Relaxed crystal structures

Ca3Y2O6 (C2/m), relaxed in r2SCAN:
{"group": "C2/m", "cell": {"a": 5.909, "b": 10.123, "c": 5.837, "beta": 109.86}, "sites": [["Y", "4g", 0, 0.1694, 0], ["Ca", "2c", 0, 0, 0.5], ["Ca", "4h", 0, 0.3438, 0.5], ["O", "4i", 0.2139, 0, 0.2506], ["O", "8j", 0.2718, 0.3133, 0.2497]]}

Zn2B3O6 (I-43m), relaxed in r2SCAN:
{"group": "I-43m", "cell": {"a": 7.322}, "sites": [["B", "12d", 0.25, 0.5, 0], ["Zn", "8c", 0.1369, 0.1369, 0.1369], ["O", "24g", 0.1377, 0.1377, 0.4069]]}

Be3Sb2O6 (I-43m), relaxed in r2SCAN:
{"group": "I-43m", "cell": {"a": 8.031}, "sites": [["Be", "12d", 0.25, 0.5, 0], ["Sb", "8c", 0.3055, 0.3055, 0.3055], ["O", "24g", 0.1414, 0.1414, 0.4005]]}

Cd2B3O6 (I-43m), relaxed in r2SCAN:
{"group": "I-43m", "cell": {"a": 7.595}, "sites": [["B", "12d", 0.25, 0.5, 0], ["Cd", "8c", 0.1357, 0.1357, 0.1357], ["O", "24g", 0.1431, 0.1431, 0.4241]]}

Be3(BO3)2 (I-43m), relaxed in r2SCAN:
{"group": "I-43m", "cell": {"a": 7.341}, "sites": [["Be", "12d", 0.25, 0.5, 0], ["B", "8c", 0.2125, 0.2125, 0.2125], ["O", "24g", 0.1369, 0.1369, 0.3674]]}

Be3As2O6 (I-43m), relaxed in r2SCAN:
{"group": "I-43m", "cell": {"a": 7.828}, "sites": [["Be", "12d", 0.25, 0.5, 0], ["As", "8c", 0.2902, 0.2902, 0.2902], ["O", "24g", 0.1405, 0.1405, 0.3896]]}

Zn2B3O6 (I-43m), relaxed in LDA:
{"group": "I-43m", "cell": {"a": 7.231}, "sites": [["B", "12d", 0.25, 0.5, 0], ["Zn", "8c", 0.1344, 0.1344, 0.1344], ["O", "24g", 0.137, 0.137, 0.4044]]}
